Relaxed structures: P-3m1 CaCd2Sb2(0001) on Fm-3m Li2O(111)

4 cells of CaCd2Sb2(0001) on 9 of Li2O(111), with [1-210] along [10-1]; the film is strained by +3.8% and +3.8% in the plane and −2.5% along its normal. The learned potential PET-MAD placed the film on the substrate, for up to three pairs of terminations. DFT then relaxed up to 6 Å on each side of the interface, with the rest of the substrate held and the rest of the film rigid, and the same atoms of each slab alone.

The interface (12 Ca, 24 Cd, 126 Li, 63 O and 24 Sb atoms), relaxed in r2SCAN+rVV10:
249
Lattice="9.6832 0 0 -4.8416 8.3859 0 0 0 53.76" pbc="T T F"
Li 0.002 1.861 7.422
Li 3.23 1.861 7.422
Li 6.457 1.861 7.422
Li -1.612 4.657 7.422
Li 1.616 4.657 7.422
Li 4.844 4.657 7.422
Li -3.226 7.452 7.422
Li 0.002 7.452 7.422
Li 3.23 7.452 7.422
O -1.611 2.794 8.049
O 1.616 2.794 8.049
O 4.844 2.794 8.049
O -3.225 5.589 8.049
O 0.002 5.589 8.049
O 3.23 5.589 8.049
O -4.839 8.385 8.049
O -1.611 8.385 8.049
O 1.616 8.385 8.049
Li 1.618 0.932 8.708
Li 4.846 0.932 8.708
Li 8.074 0.932 8.708
Li 0.004 3.727 8.708
Li 3.232 3.727 8.708
Li 6.46 3.727 8.708
Li -1.61 6.522 8.708
Li 1.618 6.522 8.708
Li 4.846 6.522 8.708
Li 1.614 2.793 10.019
Li 4.842 2.793 10.019
Li 8.07 2.793 10.019
Li 0 5.588 10.019
Li 3.228 5.588 10.019
Li 6.456 5.588 10.019
Li -1.613 8.383 10.019
Li 1.614 8.383 10.019
Li 4.842 8.383 10.019
O 1.619 0.931 10.677
O 4.846 0.931 10.677
O 8.074 0.931 10.677
O 0.005 3.727 10.677
O 3.232 3.727 10.677
O 6.46 3.727 10.677
O -1.609 6.522 10.677
O 1.619 6.522 10.677
O 4.846 6.522 10.677
Li 0.001 1.862 11.323
Li 3.229 1.862 11.323
Li 6.456 1.862 11.323
Li -1.613 4.657 11.323
Li 1.615 4.657 11.323
Li 4.843 4.657 11.323
Li -3.227 7.452 11.323
Li 0.001 7.452 11.323
Li 3.229 7.452 11.323
Li 1.614 0.932 12.629
Li 4.842 0.932 12.629
Li 8.069 0.932 12.629
Li 0 3.727 12.629
Li 3.228 3.727 12.629
Li 6.455 3.727 12.629
Li -1.614 6.522 12.629
Li 1.614 6.522 12.629
Li 4.842 6.522 12.629
O 0 1.863 13.287
O 3.228 1.863 13.287
O 6.455 1.863 13.287
O -1.614 4.659 13.287
O 1.614 4.659 13.287
O 4.842 4.659 13.287
O -3.228 7.454 13.287
O 0 7.454 13.287
O 3.228 7.454 13.287
Li 0 0 13.946
Li 3.228 0 13.946
Li 6.455 0 13.946
Li -1.614 2.795 13.946
Li 1.614 2.795 13.946
Li 4.842 2.795 13.946
Li -3.228 5.591 13.946
Li 0 5.591 13.946
Li 3.228 5.591 13.946
Li 0 1.863 15.264
Li 3.228 1.863 15.264
Li 6.455 1.863 15.264
Li -1.614 4.659 15.264
Li 1.614 4.659 15.264
Li 4.842 4.659 15.264
Li -3.228 7.454 15.264
Li 0 7.454 15.264
Li 3.228 7.454 15.264
O 0 0 15.923
O 3.228 0 15.923
O 6.455 0 15.923
O -1.614 2.795 15.923
O 1.614 2.795 15.923
O 4.842 2.795 15.923
O -3.228 5.591 15.923
O 0 5.591 15.923
O 3.228 5.591 15.923
Li 1.614 0.932 16.582
Li 4.842 0.932 16.582
Li 8.069 0.932 16.582
Li 0 3.727 16.582
Li 3.228 3.727 16.582
Li 6.455 3.727 16.582
Li -1.614 6.522 16.582
Li 1.614 6.522 16.582
Li 4.842 6.522 16.582
Li 0 0 17.899
Li 3.228 0 17.899
Li 6.455 0 17.899
Li -1.614 2.795 17.899
Li 1.614 2.795 17.899
Li 4.842 2.795 17.899
Li -3.228 5.591 17.899
Li 0 5.591 17.899
Li 3.228 5.591 17.899
O 1.614 0.932 18.558
O 4.842 0.932 18.558
O 8.069 0.932 18.558
O 0 3.727 18.558
O 3.228 3.727 18.558
O 6.455 3.727 18.558
O -1.614 6.522 18.558
O 1.614 6.522 18.558
O 4.842 6.522 18.558
Li 0 1.863 19.217
Li 3.228 1.863 19.217
Li 6.455 1.863 19.217
Li -1.614 4.659 19.217
Li 1.614 4.659 19.217
Li 4.842 4.659 19.217
Li -3.228 7.454 19.217
Li 0 7.454 19.217
Li 3.228 7.454 19.217
Li 1.599 0.94 20.524
Li 4.84 0.946 20.516
Li 8.083 0.94 20.525
Li -0.001 3.723 20.525
Li 3.224 3.723 20.532
Li 6.458 3.721 20.532
Li -1.611 6.516 20.521
Li 1.611 6.515 20.523
Li 4.839 6.529 20.541
O -0.001 7.457 21.13
O -0.001 1.858 21.163
O 3.225 1.871 21.151
O 6.456 1.871 21.151
O -1.636 4.668 21.189
O 1.634 4.668 21.189
O -3.237 7.432 21.21
O 3.236 7.432 21.21
O 4.841 4.686 21.259
Li 3.199 0.001 21.793
Li 6.479 0.001 21.791
Li -1.601 2.808 21.834
Li 1.6 2.806 21.832
Li -0.003 5.566 21.826
Li 3.229 5.584 21.84
Li 6.453 5.585 21.828
Li 4.839 2.83 21.856
Li 4.843 8.381 21.868
Li -0.004 7.494 23.005
Li 3.218 1.846 23.082
Li 6.462 1.847 23.079
Li -0.001 1.855 23.159
Li -1.614 4.653 23.23
Li 1.605 4.651 23.224
Li -3.214 7.477 23.236
Li 3.212 7.481 23.229
Li 4.845 4.652 23.392
O 3.244 0.019 23.726
O 6.436 0.02 23.721
O 1.606 2.782 23.747
O 8.073 2.782 23.75
O -0.002 5.603 23.722
O 4.84 2.767 23.8
O -0.003 0.015 23.851
O 3.161 5.594 24.146
O -3.168 5.592 24.153
Li 4.842 0.905 24.367
Li 1.401 6.666 24.44
Li 1.674 0.981 24.5
Li 8.003 0.978 24.493
Li -0.001 3.7 24.487
Li -1.401 6.666 24.454
Li 3.192 3.483 24.572
Li 6.487 3.475 24.577
Li 4.835 6.677 24.709
Cd -2.657 5.5 26.448
Cd 2.626 5.505 26.443
Cd -0.032 1.288 27.12
Cd 4.804 1.217 27.266
Sb -0.008 6.753 27.257
Sb 2.408 2.742 27.415
Sb 7.213 2.733 27.431
Sb 4.83 6.882 27.637
Ca 4.809 4.103 29.319
Ca -0.033 4.15 29.253
Ca -2.408 8.171 29.288
Ca 2.357 8.167 29.281
Sb -0.033 1.264 31.004
Sb 4.809 1.26 31.012
Sb 2.384 5.45 31.049
Sb -2.451 5.452 31.05
Cd 2.394 2.656 31.968
Cd 7.236 2.656 31.968
Cd -0.027 6.849 31.968
Cd 4.815 6.849 31.968
Cd -0.027 1.259 33.966
Cd 4.815 1.259 33.966
Cd -2.448 5.452 33.966
Cd 2.394 5.452 33.966
Sb 2.393 2.657 34.915
Sb 7.235 2.657 34.915
Sb -0.028 6.849 34.915
Sb 4.814 6.849 34.915
Ca -0.026 4.054 36.664
Ca 4.815 4.054 36.664
Ca -2.447 8.247 36.664
Ca 2.394 8.247 36.664
Sb -0.027 1.259 38.413
Sb 4.815 1.259 38.413
Sb -2.447 5.452 38.413
Sb 2.394 5.452 38.413
Cd 2.394 2.656 39.362
Cd 7.236 2.656 39.362
Cd -0.027 6.849 39.362
Cd 4.815 6.849 39.362
Cd -0.027 1.259 41.359
Cd 4.815 1.259 41.359
Cd -2.448 5.452 41.359
Cd 2.394 5.452 41.359
Sb 2.393 2.657 42.309
Sb 7.235 2.657 42.309
Sb -0.028 6.849 42.309
Sb 4.814 6.849 42.309
Ca -0.027 4.056 44.014
Ca 4.815 4.056 44.014
Ca -2.448 8.249 44.014
Ca 2.394 8.249 44.014
Sb -0.033 1.259 45.936
Sb 4.809 1.259 45.936
Sb -2.453 5.452 45.936
Sb 2.388 5.452 45.936
Cd 2.39 2.656 46.383
Cd 7.231 2.656 46.383
Cd -0.031 6.849 46.383
Cd 4.81 6.849 46.383

The strained slab of P-3m1 CaCd2Sb2(0001) alone (12 Ca, 24 Cd and 24 Sb atoms), relaxed in r2SCAN+rVV10:
60
Lattice="9.6832 0 0 -4.8416 8.3859 0 0 0 33.6" pbc="T T F"
Cd -0.035 1.268 7.093
Cd 4.807 1.268 7.093
Cd -2.455 5.46 7.094
Cd 2.387 5.461 7.094
Sb 2.391 2.663 7.513
Sb 7.232 2.662 7.513
Sb -0.03 6.855 7.513
Sb 4.812 6.856 7.513
Ca -0.033 4.059 9.42
Ca 4.808 4.059 9.42
Ca -2.456 8.252 9.42
Ca 2.386 8.252 9.42
Sb -0.039 1.267 11.159
Sb 4.803 1.267 11.159
Sb -2.46 5.46 11.159
Sb 2.382 5.46 11.159
Cd 2.388 2.661 12.095
Cd 7.23 2.661 12.095
Cd -0.033 6.854 12.095
Cd 4.809 6.854 12.095
Cd -0.033 1.263 14.092
Cd 4.809 1.263 14.092
Cd -2.454 5.456 14.092
Cd 2.388 5.456 14.092
Sb 2.387 2.661 15.041
Sb 7.229 2.661 15.041
Sb -0.034 6.854 15.041
Sb 4.808 6.854 15.041
Ca -0.032 4.059 16.79
Ca 4.809 4.059 16.79
Ca -2.453 8.252 16.79
Ca 2.389 8.252 16.79
Sb -0.032 1.264 18.539
Sb 4.809 1.264 18.539
Sb -2.453 5.457 18.539
Sb 2.388 5.457 18.539
Cd 2.388 2.661 19.488
Cd 7.23 2.661 19.488
Cd -0.033 6.854 19.488
Cd 4.809 6.854 19.488
Cd -0.033 1.263 21.486
Cd 4.809 1.263 21.486
Cd -2.454 5.456 21.486
Cd 2.388 5.456 21.486
Sb 2.387 2.661 22.435
Sb 7.229 2.661 22.435
Sb -0.034 6.854 22.435
Sb 4.808 6.854 22.435
Ca -0.033 4.061 24.14
Ca 4.809 4.061 24.14
Ca -2.454 8.254 24.14
Ca 2.388 8.254 24.14
Sb -0.038 1.264 26.062
Sb 4.803 1.264 26.062
Sb -2.459 5.457 26.062
Sb 2.382 5.457 26.062
Cd 2.384 2.661 26.51
Cd 7.225 2.661 26.51
Cd -0.037 6.854 26.51
Cd 4.804 6.854 26.51
